Relaxed structures from a DFT study of an adlayer of Al(CH3) on Rh(111)

They can include metastable forms and reference structures, such as a clean host or a free molecule. Learned potentials proposed many of the starting structures, and made any amorphous part.

A slab (Al13C13H39Rh64), relaxed in rev-vdW-DF2 with the first 32 atoms held:
129
Lattice="10.7803 0 0 -5.3901 9.336 0 0 0 25" pbc="T T F"
Rh 0 1.556 6
Rh 2.695 1.556 6
Rh 5.39 1.556 6
Rh 8.085 1.556 6
Rh -1.347 3.89 6
Rh 1.347 3.89 6
Rh 4.043 3.89 6
Rh 6.738 3.89 6
Rh -2.695 6.224 6
Rh 0 6.224 6
Rh 2.695 6.224 6
Rh 5.39 6.224 6
Rh -4.043 8.558 6
Rh -1.348 8.558 6
Rh 1.348 8.558 6
Rh 4.043 8.558 6
Rh 1.347 0.778 8.2
Rh 4.043 0.778 8.2
Rh 6.738 0.778 8.2
Rh 9.433 0.778 8.2
Rh 0 3.112 8.2
Rh 2.695 3.112 8.2
Rh 5.39 3.112 8.2
Rh 8.085 3.112 8.2
Rh -1.347 5.446 8.2
Rh 1.347 5.446 8.2
Rh 4.043 5.446 8.2
Rh 6.738 5.446 8.2
Rh -2.695 7.78 8.2
Rh 0 7.78 8.2
Rh 2.695 7.78 8.2
Rh 5.39 7.78 8.2
Rh 0.033 0.017 10.34
Rh 8.083 0.017 10.35
Rh 4.037 7.006 10.346
Rh 2.695 0.008 10.407
Rh 5.368 0.016 10.374
Rh 1.341 2.341 10.403
Rh 4.036 2.322 10.391
Rh 6.741 2.337 10.421
Rh 9.425 2.303 10.383
Rh 5.4 4.649 10.384
Rh -2.686 4.66 10.39
Rh 0.004 4.684 10.366
Rh 2.706 4.672 10.383
Rh -4.033 6.992 10.366
Rh -1.355 7.03 10.4
Rh 1.335 6.989 10.368
Rh 4.067 8.57 12.438
Rh -1.28 3.829 12.487
Rh 1.349 8.553 12.469
Rh 4.03 3.888 12.597
Rh 1.337 3.979 12.598
Rh 5.325 6.204 12.553
Rh -4.112 8.52 12.584
Rh 2.619 1.586 12.696
Rh 5.401 1.595 12.691
Rh 6.733 3.91 12.698
Rh -2.674 6.236 12.654
Rh -0.019 6.233 12.686
Rh -0.054 1.499 12.757
Rh 2.693 6.246 12.75
Rh -1.382 8.596 12.783
Rh 8.103 1.503 12.945
Al -2.406 4.574 14.391
Al 2.739 8.115 14.368
Al 3.957 2.394 14.549
Al 1.065 2.645 14.525
Al 6.558 6.827 14.461
Al 0.242 9.306 14.455
Al 2.343 0.038 14.559
Al 4.155 5.249 14.553
Al 6.737 2.489 14.701
Al 1.253 5.59 14.677
Al -1.279 7.016 14.674
Al 9.479 1.128 14.944
H 4.413 7.267 15.498
H 5.131 8.762 15.62
C 4.144 8.298 15.765
H -1.381 3.511 16.242
C -1.633 4.568 16.178
H -0.681 5.108 16.25
C 1.152 9.05 16.201
H 7.418 0.353 16.303
H 1.503 8.01 16.34
H 6.428 5.154 16.388
C 6.54 6.236 16.361
C 4.014 2.054 16.523
C 1.109 2.956 16.469
C -3.521 9.2 16.489
H 0.953 0.431 16.637
C 3.894 5.18 16.575
H 4.552 1.13 16.749
C 6.792 2.762 16.697
H 2.033 3.47 16.71
C -1.148 7.407 16.671
H 0.295 3.605 16.762
H 3.041 4.53 16.795
H -3.289 6.453 16.833
H -3.726 8.189 16.818
H 3.907 8.298 16.831
H 3.017 1.95 16.928
H -1.269 8.456 16.94
C 9.479 1.359 17.018
H 6.189 3.62 17
H -2.26 4.827 17.031
H 3.714 6.185 16.973
H 5.758 6.692 16.974
H -0.122 7.145 16.968
H 1.077 2.088 17.126
H 4.502 2.851 17.075
H 7.796 2.946 17.059
H 0.536 9.244 17.087
H 2.609 0.272 17.178
H 6.408 1.902 17.247
H 4.719 4.768 17.163
H -1.802 6.824 17.323
H 10.28 0.738 17.438
H 8.553 0.95 17.44
H -1.175 2.343 17.471
Al 1.439 5.907 17.567
H 2.86 8.142 18.341
H -0.38 4.272 18.651
C 2.231 7.329 18.72
C 0.572 4.744 18.927
H 1.259 3.938 19.237
H 1.379 7.798 19.244
H 2.808 6.785 19.489
H 0.395 5.382 19.809

A slab (Al13C13H39Rh64), relaxed in rev-vdW-DF2 with the first 32 atoms held:
129
Lattice="10.7803 0 0 -5.3901 9.336 0 0 0 25" pbc="T T F"
Rh 0 1.556 6
Rh 2.695 1.556 6
Rh 5.39 1.556 6
Rh 8.085 1.556 6
Rh -1.347 3.89 6
Rh 1.347 3.89 6
Rh 4.043 3.89 6
Rh 6.738 3.89 6
Rh -2.695 6.224 6
Rh 0 6.224 6
Rh 2.695 6.224 6
Rh 5.39 6.224 6
Rh -4.043 8.558 6
Rh -1.348 8.558 6
Rh 1.348 8.558 6
Rh 4.043 8.558 6
Rh 1.347 0.778 8.2
Rh 4.043 0.778 8.2
Rh 6.738 0.778 8.2
Rh 9.433 0.778 8.2
Rh 0 3.112 8.2
Rh 2.695 3.112 8.2
Rh 5.39 3.112 8.2
Rh 8.085 3.112 8.2
Rh -1.347 5.446 8.2
Rh 1.347 5.446 8.2
Rh 4.043 5.446 8.2
Rh 6.738 5.446 8.2
Rh -2.695 7.78 8.2
Rh 0 7.78 8.2
Rh 2.695 7.78 8.2
Rh 5.39 7.78 8.2
Rh 0.017 4.684 10.327
Rh 2.726 4.698 10.341
Rh 8.049 4.685 10.336
Rh 2.709 0.007 10.379
Rh 8.089 0.014 10.362
Rh 10.765 0.016 10.365
Rh 1.347 2.319 10.376
Rh 4.037 2.334 10.439
Rh 6.723 2.323 10.397
Rh 9.428 2.3 10.359
Rh 5.393 4.68 10.38
Rh -4.05 7.026 10.389
Rh -1.351 6.991 10.415
Rh 1.332 6.987 10.39
Rh 4.026 7.014 10.384
Rh -0.003 9.329 10.406
Rh -1.369 3.869 12.368
Rh 1.411 3.892 12.403
Rh 1.424 8.51 12.499
Rh -4.05 8.682 12.499
Rh 6.721 3.846 12.644
Rh 4.028 3.937 12.607
Rh 5.353 6.276 12.641
Rh 4.06 8.614 12.635
Rh 8.102 1.541 12.696
Rh -2.682 6.204 12.687
Rh -1.38 8.496 12.701
Rh 5.371 1.541 12.776
Rh 2.653 6.216 12.759
Rh -0.002 1.643 12.935
Rh 2.635 1.605 12.877
Rh 0.054 6.185 12.951
Al -0.058 4.058 14.262
Al -2.565 4.454 14.392
Al -4.06 7.219 14.351
Al 0.179 9.095 14.391
Al 5.456 4.782 14.529
Al 6.827 2.211 14.646
Al 3.997 2.551 14.619
Al 3.943 7.136 14.559
Al 9.334 0.671 14.653
Al -2.499 9.331 14.704
Al -1.378 6.822 14.775
H 2.348 4.408 14.88
Al 1.18 2.005 15.076
Al 1.36 6.685 15.061
C 1.538 3.964 15.478
H 0.905 4.816 15.787
H 5.687 8.321 15.796
H -1.198 2.74 15.899
C -4.009 8.447 15.942
C -1.452 3.801 16.005
H 1.347 0.203 16.108
H 6.742 0.407 16.057
H 2.139 8.285 16.141
C 1.117 8.667 16.072
C 6.368 5.353 16.278
C 3.827 0.412 16.491
C 4.079 3.334 16.482
H 1.858 3.734 16.487
H -0.614 4.299 16.498
H 3.766 4.377 16.506
H 7.374 4.993 16.49
H 6.443 6.419 16.477
H 4.713 1.037 16.591
C 4.029 6.966 16.607
C 9.357 0.524 16.692
C 6.882 2.292 16.713
H 8.575 3.804 16.798
C -1.556 6.689 16.821
H 3.95 5.913 16.87
H -3.76 8.08 16.942
H 3.333 2.777 17.047
H 4.995 3.232 17.045
H 0.604 8.504 17.017
H -1.346 8.807 16.986
H 8.444 0.116 17.123
H 3.054 0.891 17.094
H 7.828 1.932 17.1
H 6.774 3.315 17.07
H 5.739 4.99 17.099
C 1.341 6.088 17.143
H 4.947 7.316 17.08
H 4.774 9.233 17.055
H 9.511 1.486 17.179
H 6.113 1.713 17.235
C 1.042 1.86 17.216
H -1.564 5.676 17.216
H -2.461 7.153 17.205
H 3.231 7.461 17.157
H -0.716 7.181 17.313
H 2.213 5.476 17.389
H 0.241 2.567 17.478
H 0.477 5.491 17.465
H 1.942 2.288 17.676
H 0.84 0.94 17.775
H 1.366 6.953 17.82

A slab (Al13C13H39Rh64), relaxed in rev-vdW-DF2 with the first 32 atoms held:
129
Lattice="10.7803 0 0 -5.3901 9.336 0 0 0 25" pbc="T T F"
Rh 0 1.556 6
Rh 2.695 1.556 6
Rh 5.39 1.556 6
Rh 8.085 1.556 6
Rh -1.347 3.89 6
Rh 1.347 3.89 6
Rh 4.043 3.89 6
Rh 6.738 3.89 6
Rh -2.695 6.224 6
Rh 0 6.224 6
Rh 2.695 6.224 6
Rh 5.39 6.224 6
Rh -4.043 8.558 6
Rh -1.348 8.558 6
Rh 1.348 8.558 6
Rh 4.043 8.558 6
Rh 1.347 0.778 8.2
Rh 4.043 0.778 8.2
Rh 6.738 0.778 8.2
Rh 9.433 0.778 8.2
Rh 0 3.112 8.2
Rh 2.695 3.112 8.2
Rh 5.39 3.112 8.2
Rh 8.085 3.112 8.2
Rh -1.347 5.446 8.2
Rh 1.347 5.446 8.2
Rh 4.043 5.446 8.2
Rh 6.738 5.446 8.2
Rh -2.695 7.78 8.2
Rh 0 7.78 8.2
Rh 2.695 7.78 8.2
Rh 5.39 7.78 8.2
Rh 0.016 4.681 10.332
Rh 2.723 4.695 10.344
Rh 8.055 4.682 10.347
Rh 2.71 0.008 10.378
Rh 8.094 0.015 10.353
Rh 10.766 0.015 10.363
Rh 1.347 2.316 10.368
Rh 4.037 2.332 10.436
Rh 6.722 2.325 10.395
Rh 9.429 2.307 10.361
Rh 5.391 4.677 10.385
Rh -4.05 7.023 10.388
Rh -1.352 6.993 10.419
Rh 1.331 6.984 10.389
Rh 4.027 7.01 10.38
Rh -0.002 9.328 10.401
Rh -1.353 3.873 12.396
Rh 1.413 3.879 12.408
Rh 1.436 8.511 12.482
Rh -4.052 8.678 12.495
Rh 4.024 3.927 12.618
Rh 5.344 6.272 12.641
Rh 4.06 8.603 12.626
Rh 8.107 1.542 12.674
Rh 6.722 3.845 12.651
Rh -2.689 6.207 12.693
Rh 2.648 6.208 12.747
Rh -1.391 8.507 12.704
Rh 5.387 1.526 12.757
Rh -0.013 1.633 12.889
Rh 2.64 1.598 12.885
Rh 0.057 6.219 12.945
Al -0.015 4.188 14.292
Al -2.575 4.461 14.401
Al -4.084 7.227 14.354
Al 0.205 9.061 14.374
Al 5.443 4.786 14.531
Al 9.321 0.661 14.631
Al 6.855 2.199 14.633
Al 4.084 2.492 14.611
Al 3.898 7.136 14.56
Al 2.888 0.006 14.72
Al -1.403 6.84 14.765
H 2.211 4.735 14.946
Al 1.102 1.991 14.992
Al 1.311 6.613 15.148
H 2.37 3.237 15.501
C 1.572 3.995 15.476
H 5.667 8.316 15.8
H -1.264 2.769 15.876
C -4.031 8.464 15.944
C -1.481 3.834 16.006
H 1.313 0.221 16.089
H 6.732 0.396 16.062
C 1.085 8.662 16.091
H 2.093 8.257 16.194
C 6.358 5.371 16.273
H -0.564 4.323 16.36
C 3.78 0.442 16.521
C 4.111 3.337 16.479
H 1.446 4.19 16.53
H 3.787 4.378 16.464
H 7.358 4.996 16.485
H 6.449 6.438 16.463
H 4.692 1.024 16.638
C 3.994 6.958 16.609
C 9.358 0.522 16.672
C 6.901 2.299 16.695
C -1.575 6.705 16.809
H -2.117 3.887 16.896
H 3.904 5.906 16.874
H -3.776 8.114 16.948
H 5.032 3.265 17.039
H 6.8 3.327 17.036
H 0.541 8.529 17.023
H -1.441 8.825 17.014
H 8.441 0.116 17.096
H 3.017 0.951 17.113
H 9.506 1.489 17.148
H 7.842 1.94 17.094
C 1.007 1.952 17.125
H 3.373 2.812 17.087
H 5.725 5.027 17.1
H 4.921 7.299 17.072
H 4.774 9.236 17.05
H 6.122 1.729 17.214
H -1.535 5.691 17.199
C 1.283 6.086 17.201
H -2.505 7.121 17.189
H 3.208 7.462 17.17
H -0.763 7.232 17.309
H 0.178 2.615 17.404
H 1.894 2.439 17.544
H 0.43 5.459 17.488
H 2.178 5.531 17.499
H 0.867 1.029 17.7
H 1.243 6.962 17.863

A slab (Al14C14H42Rh64), relaxed in rev-vdW-DF2 with the first 32 atoms held:
134
Lattice="10.7803 0 0 -5.3901 9.336 0 0 0 25" pbc="T T F"
Rh 0 1.556 6
Rh 2.695 1.556 6
Rh 5.39 1.556 6
Rh 8.085 1.556 6
Rh -1.347 3.89 6
Rh 1.347 3.89 6
Rh 4.043 3.89 6
Rh 6.738 3.89 6
Rh -2.695 6.224 6
Rh 0 6.224 6
Rh 2.695 6.224 6
Rh 5.39 6.224 6
Rh -4.043 8.558 6
Rh -1.348 8.558 6
Rh 1.348 8.558 6
Rh 4.043 8.558 6
Rh 1.347 0.778 8.2
Rh 4.043 0.778 8.2
Rh 6.738 0.778 8.2
Rh 9.433 0.778 8.2
Rh 0 3.112 8.2
Rh 2.695 3.112 8.2
Rh 5.39 3.112 8.2
Rh 8.085 3.112 8.2
Rh -1.347 5.446 8.2
Rh 1.347 5.446 8.2
Rh 4.043 5.446 8.2
Rh 6.738 5.446 8.2
Rh -2.695 7.78 8.2
Rh 0 7.78 8.2
Rh 2.695 7.78 8.2
Rh 5.39 7.78 8.2
Rh 4.064 2.328 10.344
Rh 0.007 0.012 10.42
Rh 8.099 0.029 10.371
Rh -1.355 2.346 10.422
Rh 1.341 2.345 10.377
Rh 6.716 2.344 10.409
Rh -2.69 4.663 10.396
Rh -0.008 4.689 10.404
Rh 2.687 4.686 10.361
Rh 5.402 4.669 10.355
Rh -4.036 7.006 10.39
Rh -1.342 6.993 10.402
Rh 1.326 7 10.367
Rh 4.049 7.011 10.37
Rh -2.695 9.322 10.366
Rh 0.013 9.319 10.356
Rh 2.691 1.545 12.504
Rh 4.022 3.877 12.5
Al 2.608 6.265 12.507
Rh 1.393 8.508 12.476
Rh -1.312 3.894 12.646
Rh 1.365 3.893 12.589
Rh -2.697 6.223 12.599
Rh 5.349 6.241 12.554
Rh -1.357 8.535 12.592
Rh 4.007 8.581 12.645
Rh 5.324 1.479 12.671
Rh 8.034 1.562 12.662
Rh 6.696 3.915 12.735
Rh -0.02 1.591 12.767
Rh -4.035 8.512 12.788
Rh -0.007 6.255 13.584
Al 1.497 0.825 14.507
Al 2.945 2.98 14.467
Al -2.573 4.751 14.537
Al 5.072 4.802 14.479
Al 0.176 8.746 14.465
Al 9.249 0.849 14.589
Al 6.544 2.284 14.562
Al -2.393 7.589 14.595
Al 5.174 7.598 14.567
Al 0.19 3.919 14.702
Rh 2.689 5.319 14.844
Al 0.747 6.433 15.944
H 6.935 0.33 16.151
C 2.461 1.531 16.176
H 3.373 0.93 16.273
C 0.941 8.769 16.337
C 5.888 2.412 16.455
H 2.722 2.565 16.495
C 7.949 4.596 16.502
C 5.348 7.475 16.532
C 9.234 0.787 16.581
H 5.054 1.715 16.596
C -2.414 7.835 16.58
C 0.15 3.421 16.658
H 5.495 3.411 16.699
H 1.737 8.089 16.702
H 0.081 2.342 16.77
H 8.058 3.559 16.836
H 6.965 4.945 16.845
H 5.821 6.529 16.841
H 4.317 7.471 16.898
H -3.088 8.623 16.912
H 10.243 0.72 17.003
H 1.784 1.254 17.001
H 8.763 1.683 17.01
H -2.072 5.186 17.016
H -1.425 8.074 16.98
H 3.313 9.25 16.965
H 1.086 3.733 17.139
H -2.755 6.925 17.08
H 5.86 8.279 17.07
H 6.627 2.179 17.234
H -0.679 3.865 17.215
H 0.292 8.998 17.19
Al 3.134 5.443 17.329
C 0.151 6.264 17.863
H -0.917 6.056 17.996
H 3.718 2.868 18.164
H 0.675 5.455 18.393
H 0.365 7.189 18.418
C 3.566 3.892 18.519
H 2.809 7.902 18.534
C 3.119 6.869 18.754
H 4.494 4.188 19.044
H 0.342 0.121 19.134
H 7.798 2.927 19.241
H 4.145 6.924 19.159
H 1.671 1.316 19.287
H 2.781 3.865 19.296
H 8.004 1.157 19.363
H 2.472 6.503 19.568
C 0.732 0.955 19.738
C 8.271 2.119 19.825
Al -0.572 2.401 20.038
H -0.583 4.947 20.568
H 1.019 0.526 20.716
H 1.072 4.315 20.75
H 7.79 2.151 20.819
C 0.007 4.076 20.89
H -0.151 3.979 21.98

A slab (Al14C14H42Rh64), relaxed in rev-vdW-DF2 with the first 32 atoms held:
134
Lattice="10.7803 0 0 -5.3901 9.336 0 0 0 25" pbc="T T F"
Rh 0 1.556 6
Rh 2.695 1.556 6
Rh 5.39 1.556 6
Rh 8.085 1.556 6
Rh -1.347 3.89 6
Rh 1.347 3.89 6
Rh 4.043 3.89 6
Rh 6.738 3.89 6
Rh -2.695 6.224 6
Rh 0 6.224 6
Rh 2.695 6.224 6
Rh 5.39 6.224 6
Rh -4.043 8.558 6
Rh -1.348 8.558 6
Rh 1.348 8.558 6
Rh 4.043 8.558 6
Rh 1.347 0.778 8.2
Rh 4.043 0.778 8.2
Rh 6.738 0.778 8.2
Rh 9.433 0.778 8.2
Rh 0 3.112 8.2
Rh 2.695 3.112 8.2
Rh 5.39 3.112 8.2
Rh 8.085 3.112 8.2
Rh -1.347 5.446 8.2
Rh 1.347 5.446 8.2
Rh 4.043 5.446 8.2
Rh 6.738 5.446 8.2
Rh -2.695 7.78 8.2
Rh 0 7.78 8.2
Rh 2.695 7.78 8.2
Rh 5.39 7.78 8.2
Rh 2.71 0.021 10.339
Rh 10.752 0.025 10.345
Rh 5.389 4.646 10.35
Rh -4.03 6.999 10.317
Rh 5.411 0.016 10.391
Rh 8.081 0.006 10.39
Rh 1.348 2.34 10.392
Rh 4.048 2.309 10.377
Rh 6.736 2.344 10.384
Rh -1.36 2.363 10.399
Rh 2.687 4.648 10.371
Rh -2.689 4.668 10.402
Rh -0.011 4.67 10.426
Rh -1.33 7.01 10.365
Rh 1.334 7.012 10.397
Rh 4.028 7.002 10.352
Rh -4.082 8.555 12.44
Rh 5.381 6.239 12.483
Rh -2.705 6.291 12.531
Rh -0.038 1.543 12.586
Rh 8.094 1.55 12.584
Rh 4.05 3.841 12.576
Rh 2.689 6.212 12.55
Rh -1.331 8.563 12.56
Rh 2.679 1.515 12.741
Rh 5.428 1.535 12.691
Rh 1.299 3.874 12.706
Rh 6.738 3.937 12.72
Rh -0.017 6.266 12.698
Rh 4.051 8.528 12.745
Rh 1.383 8.555 12.749
Rh -1.384 3.897 12.885
Al -2.812 8.899 14.437
Al 9.405 0.888 14.544
Al 2.741 4.684 14.455
Al 5.278 4.884 14.494
Al 5.68 7.629 14.48
Al 4.105 2.083 14.646
Al 1.177 2.183 14.583
Al 6.929 2.305 14.565
Al -2.755 5.115 14.612
Al 2.73 7.523 14.618
Al -0.118 7.997 14.592
Al 0 4.853 14.68
C 9.239 0.583 16.499
C 7.128 2.706 16.516
C -2.964 5.814 16.487
C 1.115 2.04 16.567
H -2.447 6.782 16.57
C 2.895 6.995 16.579
C -0.061 8.301 16.558
H 8.258 0.154 16.729
C 4.136 1.941 16.656
H 8.129 3.121 16.7
C -0.018 4.869 16.682
H 6.76 6.005 16.73
H 0.565 9.188 16.739
H 2.453 6.013 16.799
H 3.974 6.929 16.799
H 4.617 9.213 16.85
H 1.316 1.006 16.888
H 6.397 3.451 16.865
H 3.39 1.193 16.962
H 5.114 1.628 17.017
H 0.145 2.321 16.971
H 1.853 2.697 17.038
H -0.682 4.073 17.046
H -1.047 8.498 16.999
H 9.325 1.487 17.108
H 3.892 2.911 17.115
H 0.968 4.687 17.128
H -0.403 5.811 17.08
H 0.384 7.471 17.114
H 7.032 1.824 17.163
H 2.423 7.735 17.24
H -2.569 5.147 17.262
H -3.212 8.579 18.334
H 4.546 4.808 18.359
H 5.824 5.907 18.939
C 4.832 5.491 19.178
H -1.849 7.805 19.177
C -2.581 8.625 19.24
H 6.141 0.519 19.282
H 5.038 9.003 19.282
H 2.69 3.501 19.439
H 1.245 5.547 19.436
Al 3.49 6.907 19.499
H 8.747 0.178 19.594
Al 3.614 1.068 19.552
H 5.929 2.255 19.642
H 0.927 7.291 19.633
H 1.352 2.348 19.676
C 4.114 8.747 19.823
C 5.551 1.244 19.866
C 2.398 2.566 19.943
C 1.612 6.471 19.907
H 4.956 4.858 20.074
H -3.26 8.396 20.081
H 5.783 1.047 20.928
H 4.344 8.851 20.9
H 2.415 2.79 21.025
H 1.501 6.329 20.997

A slab (Al14C14H42Rh64), relaxed in rev-vdW-DF2 with the first 32 atoms held:
134
Lattice="10.7803 0 0 -5.3901 9.336 0 0 0 25" pbc="T T F"
Rh 0 1.556 6
Rh 2.695 1.556 6
Rh 5.39 1.556 6
Rh 8.085 1.556 6
Rh -1.347 3.89 6
Rh 1.347 3.89 6
Rh 4.043 3.89 6
Rh 6.738 3.89 6
Rh -2.695 6.224 6
Rh 0 6.224 6
Rh 2.695 6.224 6
Rh 5.39 6.224 6
Rh -4.043 8.558 6
Rh -1.348 8.558 6
Rh 1.348 8.558 6
Rh 4.043 8.558 6
Rh 1.347 0.778 8.2
Rh 4.043 0.778 8.2
Rh 6.738 0.778 8.2
Rh 9.433 0.778 8.2
Rh 0 3.112 8.2
Rh 2.695 3.112 8.2
Rh 5.39 3.112 8.2
Rh 8.085 3.112 8.2
Rh -1.347 5.446 8.2
Rh 1.347 5.446 8.2
Rh 4.043 5.446 8.2
Rh 6.738 5.446 8.2
Rh -2.695 7.78 8.2
Rh 0 7.78 8.2
Rh 2.695 7.78 8.2
Rh 5.39 7.78 8.2
Rh 2.686 4.654 10.346
Rh 4.044 6.998 10.341
Rh 5.394 9.315 10.337
Rh 5.394 0.002 10.383
Rh 8.096 0.008 10.411
Rh 1.364 2.337 10.354
Rh 4.045 2.331 10.377
Rh 6.743 2.334 10.398
Rh 9.408 2.354 10.36
Rh -2.689 4.678 10.394
Rh -0.006 4.683 10.4
Rh 5.388 4.651 10.379
Rh -1.356 7.002 10.425
Rh 1.307 7.024 10.357
Rh 6.748 6.981 10.361
Rh -2.681 9.322 10.37
Rh 0.014 1.542 12.442
Rh 2.671 6.226 12.438
Rh 2.671 1.533 12.632
Rh 5.374 1.608 12.615
Rh 1.348 3.886 12.649
Rh 6.726 3.89 12.599
Rh 5.34 6.199 12.566
Rh -4.037 8.543 12.56
Rh 4.078 8.53 12.634
Rh -1.351 8.604 12.627
Rh 8.089 1.577 12.747
Rh -1.329 3.917 12.677
Rh 4.006 3.888 12.741
Rh 1.375 8.609 12.691
Rh -2.769 6.238 12.803
Rh -0.024 6.257 12.782
Al 1.114 0.653 14.43
Al -1.056 2.259 14.46
Al 3.857 5.684 14.459
Al 1.587 6.992 14.485
Al 5.339 0.226 14.55
Al 2.583 2.991 14.606
Al 5.521 3.121 14.569
Al 7.979 4.537 14.596
Al -1.552 7.226 14.628
Al 6.242 7.198 14.572
Al 0.198 4.657 14.663
Al 2.969 9.298 14.651
C 5.625 0.314 16.523
C 2.288 2.369 16.505
C 5.327 3.373 16.543
C 5.78 7.113 16.533
C 8.763 0.088 16.622
C 8.237 4.283 16.568
C 0.66 4.975 16.615
C -1.872 7.482 16.582
H 2.869 1.455 16.705
H 1.231 2.138 16.706
H 1.745 5.102 16.744
H 4.688 7.111 16.675
H -2.366 8.455 16.728
H 9.849 0.048 16.782
H 6.361 1.084 16.773
H 8.273 3.208 16.812
H 5.104 4.429 16.767
H 4.5 2.776 16.928
H -1.603 4.717 16.916
H 0.627 8.697 16.904
H 0.175 5.878 17.012
H 6.176 6.206 17.009
H -2.524 6.714 17.004
H 4.707 0.539 17.082
H 8.399 1.022 17.076
H 6.215 3.088 17.113
H -4.601 7.975 17.091
H 2.59 3.125 17.246
H 0.347 4.125 17.239
H 7.434 4.726 17.169
H -0.955 7.501 17.182
H 2.91 8.59 17.177
H -0.302 1.984 18.46
H 2.396 0.095 18.833
H 3.896 4.41 19.05
H 0.642 7.277 19.153
H 3.639 1.259 19.339
H 2.123 4.466 19.294
C -0.251 2.365 19.492
H -0.395 3.458 19.457
H 4.833 8.673 19.458
H 1.483 8.813 19.492
C 2.765 0.681 19.689
C 3.092 4.824 19.68
Al 3.113 6.796 19.8
C 1.399 7.757 19.794
H 5.698 7.189 19.934
H -1.129 1.962 20.029
C 4.788 7.783 20.107
H -2.244 9.305 20.44
Al 1.397 1.867 20.458
H 3.237 4.405 20.692
H 0.978 7.754 20.816
H 4.822 8.147 21.15
C 1.567 2.457 22.327
H 1.095 3.437 22.504
H 2.612 2.515 22.667
H 1.058 1.743 22.998

A slab (Al14C14H42Rh64), relaxed in rev-vdW-DF2 with the first 32 atoms held:
134
Lattice="10.7803 0 0 -5.3901 9.336 0 0 0 25" pbc="T T F"
Rh 0 1.556 6
Rh 2.695 1.556 6
Rh 5.39 1.556 6
Rh 8.085 1.556 6
Rh -1.347 3.89 6
Rh 1.347 3.89 6
Rh 4.043 3.89 6
Rh 6.738 3.89 6
Rh -2.695 6.224 6
Rh 0 6.224 6
Rh 2.695 6.224 6
Rh 5.39 6.224 6
Rh -4.043 8.558 6
Rh -1.348 8.558 6
Rh 1.348 8.558 6
Rh 4.043 8.558 6
Rh 1.347 0.778 8.2
Rh 4.043 0.778 8.2
Rh 6.738 0.778 8.2
Rh 9.433 0.778 8.2
Rh 0 3.112 8.2
Rh 2.695 3.112 8.2
Rh 5.39 3.112 8.2
Rh 8.085 3.112 8.2
Rh -1.347 5.446 8.2
Rh 1.347 5.446 8.2
Rh 4.043 5.446 8.2
Rh 6.738 5.446 8.2
Rh -2.695 7.78 8.2
Rh 0 7.78 8.2
Rh 2.695 7.78 8.2
Rh 5.39 7.78 8.2
Rh 0.009 -0.001 10.339
Rh 8.083 0 10.335
Rh 9.421 2.339 10.334
Rh 1.336 7.007 10.331
Rh 4.047 6.997 10.34
Rh 5.372 0.016 10.374
Rh 4.049 2.33 10.389
Rh 6.72 2.341 10.377
Rh 1.364 2.353 10.374
Rh 2.688 4.644 10.372
Rh 0.007 4.663 10.392
Rh 5.391 4.677 10.399
Rh 8.069 4.678 10.395
Rh -1.364 7.014 10.398
Rh -2.7 9.331 10.404
Rh -4.045 7.006 10.457
Rh 0.023 1.538 12.479
Rh 2.718 6.213 12.478
Rh 4.089 8.532 12.503
Rh 2.694 1.551 12.607
Rh 8.088 1.563 12.571
Rh -1.361 3.916 12.572
Rh 4.049 3.895 12.607
Rh 6.737 3.913 12.621
Rh -0.031 6.216 12.571
Rh -1.362 8.55 12.642
Rh 1.331 8.549 12.554
Rh 5.392 1.56 12.788
Rh 5.359 6.227 12.843
Rh 1.344 3.894 12.888
Rh -2.659 6.208 12.899
Rh -4.048 8.591 12.867
Al -1.174 2.353 14.344
Al 1.407 6.843 14.347
Al 2.808 9.231 14.355
Al 1.277 1.225 14.546
H 1.309 3.948 14.476
Al 3.657 5.3 14.537
Al 3.862 2.439 14.552
Al 6.847 2.442 14.584
Al -0.885 5.152 14.639
Al -0.027 9.221 14.601
Al 6.693 5.289 14.659
Al -2.558 7.894 14.689
Al 5.176 7.926 14.663
C 0.718 1.799 16.411
C 3.027 5.395 16.439
C 3.831 2.317 16.545
C 7.502 2.352 16.506
H 0.858 2.89 16.457
H 2.198 4.681 16.536
C 0.478 8.935 16.547
C 6.462 5.203 16.631
C -0.621 5.281 16.618
H 8.032 1.415 16.736
H -0.328 1.58 16.687
H 8.218 3.172 16.68
H 0.368 5.782 16.682
H 2.632 6.378 16.741
C -2.619 8.11 16.678
C 4.804 8.208 16.65
H 1.548 9.108 16.73
H 0.302 7.884 16.826
H 4.115 9.053 16.808
H 3.677 1.28 16.865
H 5.818 4.365 16.925
H -1.357 6.07 16.867
H -3.071 9.073 16.946
H 4.78 2.652 16.985
H 3.034 2.916 16.993
H 5.992 6.112 17.02
H 4.328 7.299 17.039
H -3.229 7.325 17.14
H 1.33 1.36 17.214
H 3.796 5.115 17.174
H 7.42 5.076 17.152
H -1.635 8.077 17.155
H 5.724 8.413 17.211
H 5.317 0.23 17.26
H 6.713 2.455 17.265
Al -0.562 4.335 18.363
H 2.062 4.169 18.721
H 1.922 6.757 18.889
H 9.312 1.313 19.032
H 7.823 3.542 19.113
H 1.504 8.461 19.212
C 1.139 3.956 19.276
H 0.215 0.858 19.415
C -2.172 4.215 19.488
H 5.196 5.748 19.486
C 2.156 7.629 19.518
Al 4.069 8.107 19.543
H 1.169 2.904 19.6
H -2.643 5.207 19.604
H 6.429 7.029 19.585
C 9.942 0.674 19.674
C 5.423 6.733 19.925
H 1.162 4.563 20.198
H -1.888 3.865 20.492
H 1.863 7.351 20.548
H 9.798 1.039 20.706
H 5.494 6.578 21.017
